Relaxed structures: Pbca ZnAs(001) on I-42d MgSiAs2(100)

3 cells of ZnAs(001) on 2 of MgSiAs2(100), with [100] along [010]; the film is strained by +4.2% and −1.4% in the plane and −0.9% along its normal. The learned potential PET-MAD placed the film on the substrate, for up to three pairs of terminations. DFT then relaxed up to 6 Å on each side of the interface, with the rest of the substrate held and the rest of the film rigid, and the same atoms of each slab alone.

The interface (136 As, 32 Mg, 32 Si and 72 Zn atoms), relaxed in r2SCAN+rVV10:
272
Lattice="5.9008 0 0 0 21.3394 0 0 0 60.48" pbc="T T F"
Si 5.177 6.379 7.587
Si 5.177 17.049 7.587
As 2.056 1.557 9.07
As 5.108 4.639 9.079
As 2.056 12.227 9.07
As 5.108 15.308 9.079
Mg 0.408 10.383 9.188
Mg 0.408 21.053 9.188
As 0.957 6.447 9.297
As 0.957 17.117 9.297
As 4.189 9.03 9.372
As 4.189 19.699 9.372
Si 2.952 0.053 10.623
Mg 0.185 2.61 10.619
Mg 3.007 5.276 10.62
Si 2.952 10.723 10.623
Mg 0.185 13.279 10.619
Mg 3.007 15.946 10.62
Si 5.774 7.956 10.81
Si 5.774 18.626 10.81
As 1.447 9.343 11.926
As 1.447 20.013 11.926
As 4.251 1.348 12.146
As 4.251 12.017 12.146
As 4.557 6.618 12.261
As 4.557 17.288 12.261
As 1.49 4.01 12.382
As 1.49 14.68 12.382
Mg 0 0 13.656
Si 2.95 2.667 13.656
Si 0 5.335 13.656
Mg 2.95 8.002 13.656
Mg 0 10.67 13.656
Si 2.95 13.337 13.656
Si 0 16.005 13.656
Mg 2.95 18.672 13.656
As 4.426 4.001 14.919
As 4.426 14.671 14.919
As 1.688 1.334 15.131
As 1.262 6.669 15.131
As 1.688 12.003 15.131
As 1.262 17.338 15.131
As 4.426 9.336 15.344
As 4.426 20.006 15.344
Si 2.95 0 16.607
Mg 0 2.667 16.607
Mg 2.95 5.335 16.607
Si 0 8.002 16.607
Si 2.95 10.67 16.607
Mg 0 13.337 16.607
Mg 2.95 16.005 16.607
Si 0 18.672 16.607
As 1.475 9.336 17.869
As 1.475 20.006 17.869
As 4.213 1.334 18.082
As 4.638 6.669 18.082
As 4.213 12.003 18.082
As 4.638 17.338 18.082
As 1.475 4.001 18.294
As 1.475 14.671 18.294
Mg 0 0 19.557
Si 2.95 2.667 19.557
Si 0 5.335 19.557
Mg 2.95 8.002 19.557
Mg 0 10.67 19.557
Si 2.95 13.337 19.557
Si 0 16.005 19.557
Mg 2.95 18.672 19.557
As 4.426 4.001 20.819
As 4.426 14.671 20.819
As 1.688 1.334 21.032
As 1.262 6.669 21.032
As 1.688 12.003 21.032
As 1.262 17.338 21.032
As 4.426 9.336 21.245
As 4.426 20.006 21.245
Si 2.95 0 22.507
Mg 0 2.667 22.507
Mg 2.95 5.335 22.507
Si 0 8.002 22.507
Si 2.95 10.67 22.507
Mg 0 13.337 22.507
Mg 2.95 16.005 22.507
Si 0 18.672 22.507
As 1.475 9.336 23.77
As 1.475 20.006 23.77
As 4.213 1.334 23.983
As 4.638 6.669 23.983
As 4.213 12.003 23.983
As 4.638 17.338 23.983
As 1.475 4.001 24.195
As 1.475 14.671 24.195
Mg 0 0 25.458
Si 2.95 2.667 25.458
Si 0 5.335 25.458
Mg 2.95 8.002 25.458
Mg 0 10.67 25.458
Si 2.95 13.337 25.458
Si 0 16.005 25.458
Mg 2.95 18.672 25.458
As 4.457 3.935 26.725
As 4.433 14.669 26.749
As 1.307 17.319 26.944
As 1.708 1.352 26.955
As 1.204 6.696 26.987
As 4.393 9.348 26.956
As 1.684 12.076 26.957
As 4.382 20.001 27.144
Si 3.017 10.656 28.272
Mg 2.999 5.286 28.362
Si 5.712 8.099 28.378
Si 0.013 18.685 28.38
Si 2.894 21.31 28.444
Mg 5.849 2.531 28.469
Mg 5.884 13.306 28.485
Mg 2.972 15.957 28.507
As 1.546 9.264 29.461
As 1.197 20.243 29.694
As 4.558 11.505 29.78
As 4.72 6.641 29.933
As 4.988 17.125 29.911
As 4.227 1.16 30.091
As 1.099 4.147 30.129
As 1.724 14.486 30.404
Mg 3.083 18.706 30.434
Mg 1.631 6.812 30.541
Si 2.67 2.668 31.079
Si 3.497 13.091 31.064
Zn 1.526 10.168 31.689
Zn 5.367 14.352 31.665
Zn 0.116 17.479 32.146
Zn 4.214 6.846 32.315
Zn 3.95 21.319 32.316
Zn 0.512 3.658 32.508
As 3.204 4.514 32.647
As 1.736 15.695 32.657
As 1.921 8.046 32.793
As 2.68 11.906 32.895
As 2.861 19.204 32.864
As 1.811 1.573 33.055
As 0.032 0.127 33.938
As 4.572 10.845 34.014
As 0.106 14.498 34.127
As 4.535 17.967 34.096
As 0.137 7.147 34.163
As 4.738 3.699 34.319
Zn 3.763 15.592 34.267
Zn 0.942 19.221 34.344
Zn 3.684 8.612 34.421
Zn 0.799 12.149 34.403
Zn 1.315 5.022 34.502
Zn 3.768 1.49 34.578
Zn 0.592 1.417 36.061
Zn 0.609 8.619 36.126
Zn 4.001 12.093 36.079
Zn 4.114 5.142 36.19
Zn 0.753 15.732 36.183
Zn 4.072 19.247 36.176
As 3.056 14.364 36.339
As 3.028 0.088 36.421
As 1.688 3.609 36.442
As 3.021 7.28 36.4
As 1.642 10.818 36.356
As 1.676 17.959 36.367
As 4.638 1.193 37.879
As 0.073 4.746 37.879
As 4.638 8.306 37.879
As 0.073 11.859 37.879
As 4.638 15.419 37.879
As 0.073 18.972 37.879
Zn 3.571 3.389 38.127
Zn 1.133 6.943 38.134
Zn 3.571 10.502 38.127
Zn 1.133 14.056 38.134
Zn 3.571 17.615 38.127
Zn 1.133 21.169 38.134
Zn 0.623 3.393 39.872
Zn 4.082 6.948 39.866
Zn 0.623 10.506 39.872
Zn 4.082 14.061 39.866
Zn 0.623 17.619 39.872
Zn 4.082 21.174 39.866
As 1.688 1.195 40.119
As 3.022 4.75 40.116
As 1.688 8.308 40.119
As 3.022 11.863 40.116
As 1.688 15.421 40.119
As 3.022 18.977 40.116
As 0.07 0.159 41.61
As 4.634 3.713 41.61
As 0.07 7.272 41.61
As 4.634 10.826 41.61
As 0.07 14.385 41.61
As 4.634 17.939 41.61
Zn 3.573 1.516 41.868
Zn 1.139 5.078 41.866
Zn 3.573 8.629 41.868
Zn 1.139 12.191 41.866
Zn 3.573 15.742 41.868
Zn 1.139 19.305 41.866
Zn 0.623 1.514 43.598
Zn 4.093 5.076 43.598
Zn 0.623 8.627 43.598
Zn 4.093 12.189 43.598
Zn 0.623 15.74 43.598
Zn 4.093 19.302 43.598
As 1.687 3.71 43.849
As 1.687 10.823 43.849
As 1.687 17.937 43.849
As 3.02 0.155 43.855
As 3.02 7.268 43.855
As 3.02 14.381 43.855
As 4.638 1.193 45.346
As 0.073 4.746 45.345
As 4.638 8.306 45.346
As 0.073 11.859 45.345
As 4.638 15.419 45.346
As 0.073 18.972 45.345
Zn 3.571 3.389 45.594
Zn 1.133 6.943 45.601
Zn 3.571 10.502 45.594
Zn 1.133 14.056 45.601
Zn 3.571 17.615 45.594
Zn 1.133 21.169 45.601
Zn 0.623 3.393 47.339
Zn 4.082 6.948 47.333
Zn 0.623 10.506 47.339
Zn 4.082 14.061 47.333
Zn 0.623 17.619 47.339
Zn 4.082 21.174 47.333
As 1.688 1.195 47.586
As 3.022 4.75 47.583
As 1.688 8.308 47.586
As 3.022 11.863 47.583
As 1.688 15.421 47.586
As 3.022 18.977 47.583
As 0.05 0.143 49.053
As 4.655 3.698 49.054
As 0.05 7.256 49.053
As 4.655 10.812 49.054
As 0.05 14.369 49.053
As 4.655 17.925 49.054
Zn 3.482 1.533 49.356
Zn 1.23 5.096 49.356
Zn 3.482 8.646 49.356
Zn 1.23 12.209 49.356
Zn 3.482 15.759 49.356
Zn 1.23 19.322 49.356
Zn 0.253 1.717 50.952
Zn 4.455 5.273 50.955
Zn 0.253 8.83 50.952
Zn 4.455 12.386 50.955
Zn 0.253 15.943 50.952
Zn 4.455 19.499 50.955
As 3.074 0.104 51.313
As 1.628 3.664 51.31
As 3.074 7.217 51.313
As 1.628 10.777 51.31
As 3.074 14.331 51.313
As 1.628 17.89 51.31
Zn 3.855 3.227 52.322
Zn 0.847 6.785 52.329
Zn 3.855 10.34 52.322
Zn 0.847 13.898 52.329
Zn 3.855 17.453 52.322
Zn 0.847 21.011 52.329
As 4.658 1.066 52.913
As 0.049 4.62 52.915
As 4.658 8.179 52.913
As 0.049 11.733 52.915
As 4.658 15.292 52.913
As 0.049 18.846 52.915

The strained slab of Pbca ZnAs(001) alone (72 As and 72 Zn atoms), relaxed in r2SCAN+rVV10:
144
Lattice="5.9008 0 0 0 21.3394 0 0 0 33.6" pbc="T T F"
As 1.688 1.068 6.617
As 3.041 4.625 6.617
As 1.688 8.181 6.617
As 3.041 11.739 6.617
As 1.688 15.295 6.617
As 3.041 18.852 6.617
Zn 0.945 3.248 7.196
Zn 3.782 6.806 7.198
Zn 0.945 10.361 7.195
Zn 3.782 13.919 7.198
Zn 0.946 17.475 7.195
Zn 3.782 21.032 7.198
As 0.121 0.076 8.23
As 4.607 3.631 8.229
As 0.121 7.189 8.23
As 4.607 10.744 8.229
As 0.121 14.302 8.23
As 4.607 17.858 8.229
Zn 3.176 1.71 8.589
Zn 1.55 5.266 8.586
Zn 3.176 8.823 8.589
Zn 1.549 12.378 8.586
Zn 3.176 15.936 8.589
Zn 1.55 19.492 8.586
Zn 0.505 1.519 10.157
Zn 4.231 5.079 10.155
Zn 0.505 8.632 10.157
Zn 4.23 12.192 10.155
Zn 0.505 15.745 10.157
Zn 4.23 19.305 10.155
As 3.012 0.097 10.486
As 1.719 3.654 10.483
As 3.012 7.21 10.486
As 1.719 10.767 10.483
As 3.012 14.323 10.486
As 1.719 17.88 10.483
As 4.649 1.185 11.946
As 0.084 4.738 11.946
As 4.649 8.298 11.946
As 0.084 11.851 11.946
As 4.649 15.411 11.946
As 0.084 18.964 11.946
Zn 3.582 3.381 12.195
Zn 1.145 6.935 12.201
Zn 3.582 10.494 12.195
Zn 1.145 14.048 12.201
Zn 3.582 17.607 12.195
Zn 1.145 21.161 12.201
Zn 0.634 3.385 13.939
Zn 4.093 6.94 13.934
Zn 0.634 10.498 13.939
Zn 4.093 14.053 13.934
Zn 0.634 17.611 13.939
Zn 4.093 21.166 13.934
As 1.699 1.187 14.186
As 3.033 4.742 14.184
As 1.699 8.3 14.186
As 3.033 11.855 14.184
As 1.699 15.413 14.186
As 3.033 18.968 14.184
As 0.081 0.151 15.677
As 4.645 3.705 15.678
As 0.081 7.264 15.677
As 4.645 10.818 15.678
As 0.081 14.377 15.677
As 4.645 17.931 15.678
Zn 3.584 1.508 15.935
Zn 1.15 5.07 15.933
Zn 3.584 8.621 15.935
Zn 1.15 12.183 15.933
Zn 3.584 15.734 15.935
Zn 1.15 19.297 15.933
Zn 0.634 1.506 17.665
Zn 4.104 5.068 17.666
Zn 0.634 8.619 17.665
Zn 4.104 12.181 17.666
Zn 0.634 15.732 17.665
Zn 4.104 19.294 17.666
As 3.031 0.146 17.922
As 1.698 3.702 17.917
As 3.031 7.26 17.922
As 1.698 10.815 17.917
As 3.031 14.373 17.922
As 1.698 17.929 17.917
As 4.649 1.185 19.413
As 0.084 4.738 19.413
As 4.649 8.298 19.413
As 0.084 11.851 19.413
As 4.649 15.411 19.413
As 0.084 18.964 19.413
Zn 3.582 3.381 19.662
Zn 1.145 6.935 19.668
Zn 3.582 10.494 19.662
Zn 1.145 14.048 19.668
Zn 3.582 17.607 19.662
Zn 1.145 21.161 19.668
Zn 0.634 3.385 21.406
Zn 4.093 6.94 21.401
Zn 0.634 10.498 21.406
Zn 4.093 14.053 21.401
Zn 0.634 17.611 21.406
Zn 4.093 21.166 21.401
As 1.699 1.187 21.653
As 3.033 4.742 21.651
As 1.699 8.3 21.653
As 3.033 11.855 21.651
As 1.699 15.413 21.653
As 3.033 18.968 21.651
As 0.061 0.135 23.12
As 4.666 3.69 23.121
As 0.061 7.248 23.12
As 4.666 10.804 23.121
As 0.061 14.361 23.12
As 4.666 17.917 23.121
Zn 3.493 1.525 23.424
Zn 1.241 5.088 23.423
Zn 3.493 8.638 23.424
Zn 1.241 12.201 23.423
Zn 3.493 15.751 23.424
Zn 1.241 19.314 23.423
Zn 0.264 1.709 25.019
Zn 4.466 5.265 25.022
Zn 0.264 8.822 25.019
Zn 4.466 12.378 25.022
Zn 0.264 15.935 25.019
Zn 4.466 19.491 25.022
As 3.085 0.096 25.381
As 1.64 3.656 25.377
As 3.085 7.209 25.381
As 1.64 10.769 25.377
As 3.085 14.322 25.381
As 1.64 17.882 25.377
Zn 3.866 3.219 26.39
Zn 0.858 6.777 26.397
Zn 3.866 10.332 26.39
Zn 0.858 13.89 26.397
Zn 3.866 17.445 26.39
Zn 0.858 21.003 26.397
As 4.669 1.058 26.981
As 0.06 4.612 26.982
As 4.669 8.171 26.981
As 0.06 11.725 26.982
As 4.669 15.284 26.981
As 0.06 18.838 26.982

The interface (136 As, 32 Mg, 32 Si and 72 Zn atoms), relaxed in r2SCAN+rVV10:
272
Lattice="5.9008 0 0 0 21.3394 0 0 0 60.48" pbc="T T F"
As 1.778 7.577 7.652
As 1.778 18.247 7.652
As 3.775 9.164 7.906
As 3.775 19.834 7.906
Si 5.88 8.213 9.22
Si 5.88 18.883 9.22
Si 2.552 0.045 9.276
Si 2.552 10.715 9.276
Mg 2.563 5.86 9.413
Mg 2.563 16.529 9.413
Mg 0.601 1.802 9.594
Mg 0.601 12.471 9.594
As 4.123 1.326 10.565
As 4.724 6.591 10.562
As 4.123 11.996 10.565
As 4.724 17.261 10.562
As 1.462 3.968 10.85
As 1.255 9.426 10.785
As 1.462 14.637 10.85
As 1.255 20.096 10.785
Si 2.983 2.676 12.137
Mg 2.996 7.977 12.141
Si 2.983 13.346 12.137
Mg 2.996 18.647 12.141
Si 5.893 5.321 12.155
Si 5.893 15.99 12.155
Mg 5.717 0.164 12.307
Mg 5.717 10.833 12.307
As 4.426 4.001 13.43
As 4.426 14.671 13.43
As 1.688 1.334 13.642
As 1.262 6.669 13.642
As 1.688 12.003 13.642
As 1.262 17.338 13.642
As 4.426 9.336 13.855
As 4.426 20.006 13.855
Si 2.95 0 15.118
Mg 0 2.667 15.118
Mg 2.95 5.335 15.118
Si 0 8.002 15.118
Si 2.95 10.67 15.118
Mg 0 13.337 15.118
Mg 2.95 16.005 15.118
Si 0 18.672 15.118
As 1.475 9.336 16.38
As 1.475 20.006 16.38
As 4.213 1.334 16.593
As 4.638 6.669 16.593
As 4.213 12.003 16.593
As 4.638 17.338 16.593
As 1.475 4.001 16.806
As 1.475 14.671 16.806
Mg 0 0 18.068
Si 2.95 2.667 18.068
Si 0 5.335 18.068
Mg 2.95 8.002 18.068
Mg 0 10.67 18.068
Si 2.95 13.337 18.068
Si 0 16.005 18.068
Mg 2.95 18.672 18.068
As 4.426 4.001 19.331
As 4.426 14.671 19.331
As 1.688 1.334 19.543
As 1.262 6.669 19.543
As 1.688 12.003 19.543
As 1.262 17.338 19.543
As 4.426 9.336 19.756
As 4.426 20.006 19.756
Si 2.95 0 21.018
Mg 0 2.667 21.018
Mg 2.95 5.335 21.018
Si 0 8.002 21.018
Si 2.95 10.67 21.018
Mg 0 13.337 21.018
Mg 2.95 16.005 21.018
Si 0 18.672 21.018
As 1.475 9.336 22.281
As 1.475 20.006 22.281
As 4.213 1.334 22.494
As 4.638 6.669 22.494
As 4.213 12.003 22.494
As 4.638 17.338 22.494
As 1.475 4.001 22.706
As 1.475 14.671 22.706
Mg 0 0 23.969
Si 2.95 2.667 23.969
Si 0 5.335 23.969
Mg 2.95 8.002 23.969
Mg 0 10.67 23.969
Si 2.95 13.337 23.969
Si 0 16.005 23.969
Mg 2.95 18.672 23.969
As 4.426 4.001 25.231
As 4.426 14.671 25.231
As 1.688 1.334 25.444
As 1.262 6.669 25.444
As 1.688 12.003 25.444
As 1.262 17.338 25.444
As 4.398 20.028 25.641
As 4.508 9.301 25.659
Mg 0.057 2.72 26.902
Si 3.006 10.643 26.863
Mg 0.012 13.363 26.862
Mg 3.081 16.172 26.86
Si 0.025 18.753 26.875
Mg 3.047 5.479 26.969
Si 0.102 8.032 26.99
Si 2.911 21.294 26.961
As 1.685 9.293 28.249
As 4.245 1.338 28.283
As 4.288 11.97 28.313
As 1.453 19.916 28.314
As 1.435 14.878 28.392
As 4.675 17.546 28.416
As 1.453 4.154 28.565
As 4.71 6.849 28.552
Si 2.944 13.452 29.513
Si 2.891 2.652 29.668
Mg 0.154 10.708 29.788
Si 0.141 16.271 29.866
Mg 5.641 21.297 29.941
Si 0.159 5.543 30.003
Mg 2.614 17.97 29.992
Mg 3.622 8.592 30.201
As 4.026 15.241 30.609
As 1.646 1.27 30.983
As 4.473 3.924 30.975
As 1.483 12.588 31.046
Zn 1.33 6.228 32.008
Zn 5.477 9.728 32.128
Zn 0.061 2.544 32.263
Zn 5.703 17.14 32.296
As 3.012 11.022 32.414
As 3.274 18.583 32.506
Zn 2.332 20.839 32.514
As 4.598 0.565 32.638
As 3.993 7.897 32.764
As 3.084 4.766 32.861
As 4.357 15.051 32.986
Zn 2.296 13.515 33.074
As 5.832 6.788 33.987
As 1.598 17.551 33.972
As 1.601 3.225 34.095
As 1.303 10.328 34.075
Zn 4.891 11.561 34.207
As 0.105 13.786 34.243
As 0.32 20.951 34.178
Zn 2.905 1.167 34.428
Zn 5.052 4.516 34.395
Zn 2.202 8.068 34.372
Zn 4.972 18.881 34.386
Zn 2.451 15.448 34.681
Zn 2.005 11.653 36.049
Zn 5.59 1.047 36.051
Zn 2.009 4.604 36.103
Zn 5.426 8.135 36.075
Zn 5.487 15.278 36.127
Zn 1.949 18.902 36.051
As 3.041 6.795 36.339
As 4.402 10.348 36.336
As 4.427 17.459 36.331
As 4.434 3.196 36.358
As 3.077 13.856 36.402
As 3.12 21.017 36.392
As 1.464 0.739 37.838
As 0.128 4.3 37.838
As 1.464 7.853 37.838
As 0.128 11.413 37.838
As 1.464 14.966 37.838
As 0.128 18.526 37.838
Zn 2.524 2.937 38.093
Zn 4.961 6.496 38.087
Zn 2.524 10.05 38.093
Zn 4.961 13.609 38.087
Zn 2.524 17.163 38.093
Zn 4.961 20.722 38.087
Zn 5.472 2.942 39.826
Zn 2.014 6.499 39.831
Zn 5.472 10.055 39.826
Zn 2.014 13.613 39.831
Zn 5.472 17.168 39.826
Zn 2.014 20.726 39.831
As 4.412 0.744 40.076
As 3.078 4.302 40.078
As 4.412 7.857 40.076
As 3.078 11.415 40.078
As 4.412 14.97 40.076
As 3.078 18.528 40.078
As 1.461 3.266 41.569
As 0.124 6.82 41.57
As 1.461 10.379 41.569
As 0.124 13.933 41.57
As 1.461 17.492 41.569
As 0.124 21.046 41.57
Zn 2.53 1.072 41.825
Zn 4.964 4.623 41.828
Zn 2.53 8.185 41.825
Zn 4.964 11.736 41.828
Zn 2.53 15.298 41.825
Zn 4.964 18.849 41.828
Zn 5.484 1.07 43.558
Zn 2.013 4.621 43.557
Zn 5.484 8.183 43.558
Zn 2.013 11.734 43.557
Zn 5.484 15.296 43.558
Zn 2.013 18.847 43.557
As 4.411 3.261 43.814
As 3.078 6.817 43.809
As 4.411 10.375 43.814
As 3.078 13.93 43.809
As 4.411 17.488 43.814
As 3.078 21.044 43.809
As 1.464 0.739 45.305
As 0.128 4.3 45.305
As 1.464 7.853 45.305
As 0.128 11.413 45.305
As 1.464 14.966 45.305
As 0.128 18.526 45.305
Zn 2.524 2.937 45.56
Zn 4.961 6.496 45.554
Zn 2.524 10.05 45.56
Zn 4.961 13.609 45.554
Zn 2.524 17.163 45.56
Zn 4.961 20.722 45.554
Zn 5.472 2.942 47.293
Zn 2.014 6.499 47.298
Zn 5.472 10.055 47.293
Zn 2.014 13.613 47.298
Zn 5.472 17.168 47.293
Zn 2.014 20.726 47.298
As 4.412 0.744 47.543
As 3.078 4.302 47.545
As 4.412 7.857 47.543
As 3.078 11.415 47.545
As 4.412 14.97 47.543
As 3.078 18.528 47.545
As 1.44 3.25 49.012
As 0.145 6.805 49.013
As 1.44 10.363 49.012
As 0.145 13.918 49.013
As 1.44 17.476 49.012
As 0.145 21.032 49.013
Zn 2.621 1.089 49.315
Zn 4.873 4.64 49.316
Zn 2.621 8.203 49.315
Zn 4.873 11.753 49.316
Zn 2.621 15.316 49.315
Zn 4.873 18.866 49.316
Zn 5.846 1.267 50.914
Zn 1.643 4.824 50.911
Zn 5.846 8.38 50.914
Zn 1.643 11.937 50.911
Zn 5.846 15.493 50.914
Zn 1.643 19.05 50.911
As 4.465 3.211 51.273
As 3.019 6.771 51.269
As 4.465 10.324 51.273
As 3.019 13.884 51.269
As 4.465 17.438 51.273
As 3.019 20.997 51.269
Zn 2.238 2.778 52.289
Zn 5.246 6.333 52.282
Zn 2.238 9.892 52.289
Zn 5.246 13.447 52.282
Zn 2.238 17.005 52.289
Zn 5.246 20.56 52.282
As 1.44 0.614 52.874
As 0.148 4.173 52.873
As 1.44 7.727 52.874
As 0.148 11.286 52.873
As 1.44 14.84 52.874
As 0.148 18.399 52.873
